Relaxed surfaces of Ta3Al7Ru8 (Cmmm)

Miller indices refer to the conventional cell with roughly a = 4.3 Å, b = 26.7 Å, c = 4.3 Å. A slab's termination, or an adsorbate's site, needn't be the most stable one. Unless it was free, the lattice is the bulk crystal's, which may come from another functional.

A (010) slab (7 Al, 8 Ru and 3 Ta atoms), relaxed in r2SCAN:
18
Lattice="4.3603 0 0 0 4.3608 0 0 0 26.8199" pbc="T T F"
Al 2.18 0 7.533
Al 0 2.18 7.478
Ru 0 0 8.754
Ru 2.18 2.18 8.754
Al 2.18 0 10.339
Ta 0 2.18 10.353
Ru 0 0 11.872
Ru 2.18 2.18 11.872
Ta 2.18 0 13.41
Al 0 2.18 13.41
Ru 0 0 14.948
Ru 2.18 2.18 14.948
Al 2.18 0 16.481
Ta 0 2.18 16.467
Ru 0 0 18.065
Ru 2.18 2.18 18.066
Al 2.18 0 19.286
Al 0 2.18 19.342

A (010) slab with H added as an adsorbate (14 Al, 1 H, 16 Ru and 6 Ta atoms), relaxed in r2SCAN with the first 24 atoms held:
37
Lattice="4.3603 4.3608 0 -4.3603 4.3608 0 0 0 26.8199" pbc="T T F"
Al 0 2.18 6.228
Al 0 6.541 6.228
Al -2.18 4.361 6.283
Al 2.18 4.361 6.283
Ru 0 0 7.504
Ru -2.18 2.18 7.504
Ru 2.18 2.18 7.504
Ru 0 4.361 7.504
Ta 0 2.18 9.103
Al -2.18 4.361 9.089
Al 2.18 4.361 9.089
Ta 0 6.541 9.103
Ru 0 0 10.622
Ru -2.18 2.18 10.622
Ru 2.18 2.18 10.622
Ru 0 4.361 10.622
Al 0 2.18 12.16
Ta -2.18 4.361 12.16
Ta 2.18 4.361 12.16
Al 0 6.541 12.16
Ru 0 0 13.698
Ru -2.18 2.18 13.698
Ru 2.18 2.18 13.698
Ru 0 4.361 13.698
Ta 0 2.181 15.23
Ta 0 6.541 15.23
Al -2.18 4.361 15.286
Al 2.18 4.361 15.25
Ru -2.18 2.19 16.813
Ru -4.351 4.361 16.812
Ru -0.01 4.361 16.813
Ru -2.18 6.532 16.812
Al 2.181 4.36 18.025
Al 0.001 2.179 18.083
Al 0.001 6.542 18.083
Al -2.177 4.361 18.33
H -2.182 4.361 19.936

A (010) slab with CO added as an adsorbate (14 Al, 1 C, 1 O, 16 Ru and 6 Ta atoms), relaxed in r2SCAN with the first 24 atoms held:
38
Lattice="4.3603 4.3608 0 -4.3603 4.3608 0 0 0 26.8199" pbc="T T F"
Al 0 2.18 6.228
Al 0 6.541 6.228
Al -2.18 4.361 6.283
Al 2.18 4.361 6.283
Ru 0 0 7.504
Ru -2.18 2.18 7.504
Ru 2.18 2.18 7.504
Ru 0 4.361 7.504
Ta 0 2.18 9.103
Al -2.18 4.361 9.089
Al 2.18 4.361 9.089
Ta 0 6.541 9.103
Ru 0 0 10.622
Ru -2.18 2.18 10.622
Ru 2.18 2.18 10.622
Ru 0 4.361 10.622
Al 0 2.18 12.16
Ta -2.18 4.361 12.16
Ta 2.18 4.361 12.16
Al 0 6.541 12.16
Ru 0 0 13.698
Ru -2.18 2.18 13.698
Ru 2.18 2.18 13.698
Ru 0 4.361 13.698
Ta 0 2.181 15.217
Al -2.18 4.361 15.249
Al 2.18 4.361 15.237
Ta 0 6.541 15.217
Ru -2.18 2.192 16.816
Ru -4.35 4.362 16.816
Ru -0.01 4.362 16.816
Ru -2.18 6.532 16.816
Al 2.18 4.362 18.024
Al 0 2.182 18.087
Al -2.18 4.363 18.131
Al 0 6.543 18.087
C -2.18 4.353 20.149
O -2.18 4.343 21.291

A (010) slab with CO added as an adsorbate (14 Al, 1 C, 1 O, 16 Ru and 6 Ta atoms), relaxed in r2SCAN with the first 24 atoms held:
38
Lattice="4.3603 4.3608 0 -4.3603 4.3608 0 0 0 26.8199" pbc="T T F"
Al 0 2.18 6.228
Al 0 6.541 6.228
Al -2.18 4.361 6.283
Al 2.18 4.361 6.283
Ru 0 0 7.504
Ru -2.18 2.18 7.504
Ru 2.18 2.18 7.504
Ru 0 4.361 7.504
Ta 0 2.18 9.103
Al -2.18 4.361 9.089
Al 2.18 4.361 9.089
Ta 0 6.541 9.103
Ru 0 0 10.622
Ru -2.18 2.18 10.622
Ru 2.18 2.18 10.622
Ru 0 4.361 10.622
Al 0 2.18 12.16
Ta -2.18 4.361 12.16
Ta 2.18 4.361 12.16
Al 0 6.541 12.16
Ru 0 0 13.698
Ru -2.18 2.18 13.698
Ru 2.18 2.18 13.698
Ru 0 4.361 13.698
Ta -0.007 2.196 15.26
Al -2.178 4.362 15.258
Al 2.157 4.375 15.265
Ta 0.016 6.516 15.26
Ru 2.179 2.199 16.724
Ru -0.018 8.693 16.657
Ru -2.154 2.215 16.852
Ru -0.017 4.367 16.929
Al 0.097 2.067 18.203
Al 2.23 4.357 18.16
Al -2.291 4.466 18.158
Al -0.028 6.594 18.213
C 4.114 4.124 18.834
O -3.646 5.066 19.418

A (010) slab with CO added as an adsorbate (14 Al, 1 C, 1 O, 16 Ru and 6 Ta atoms), relaxed in r2SCAN with the first 24 atoms held:
38
Lattice="4.3603 4.3608 0 -4.3603 4.3608 0 0 0 26.8199" pbc="T T F"
Al 0 2.18 6.228
Al 0 6.541 6.228
Al -2.18 4.361 6.283
Al 2.18 4.361 6.283
Ru 0 0 7.504
Ru -2.18 2.18 7.504
Ru 2.18 2.18 7.504
Ru 0 4.361 7.504
Ta 0 2.18 9.103
Al -2.18 4.361 9.089
Al 2.18 4.361 9.089
Ta 0 6.541 9.103
Ru 0 0 10.622
Ru -2.18 2.18 10.622
Ru 2.18 2.18 10.622
Ru 0 4.361 10.622
Al 0 2.18 12.16
Ta -2.18 4.361 12.16
Ta 2.18 4.361 12.16
Al 0 6.541 12.16
Ru 0 0 13.698
Ru -2.18 2.18 13.698
Ru 2.18 2.18 13.698
Ru 0 4.361 13.698
Ta 0.004 2.165 15.211
Al -2.186 4.364 15.222
Al 2.186 4.361 15.246
Ta -0.004 6.556 15.228
Ru -2.173 2.196 16.798
Ru 2.159 2.175 16.797
Ru 0.013 4.373 16.777
Ru 4.303 4.328 16.927
Al -2.145 4.365 18.001
Al 0.004 2.247 18.062
Al 2.037 4.472 18.167
Al 0.097 6.359 18.223
C -0.492 8.051 18.9
O 3.025 4.241 19.717
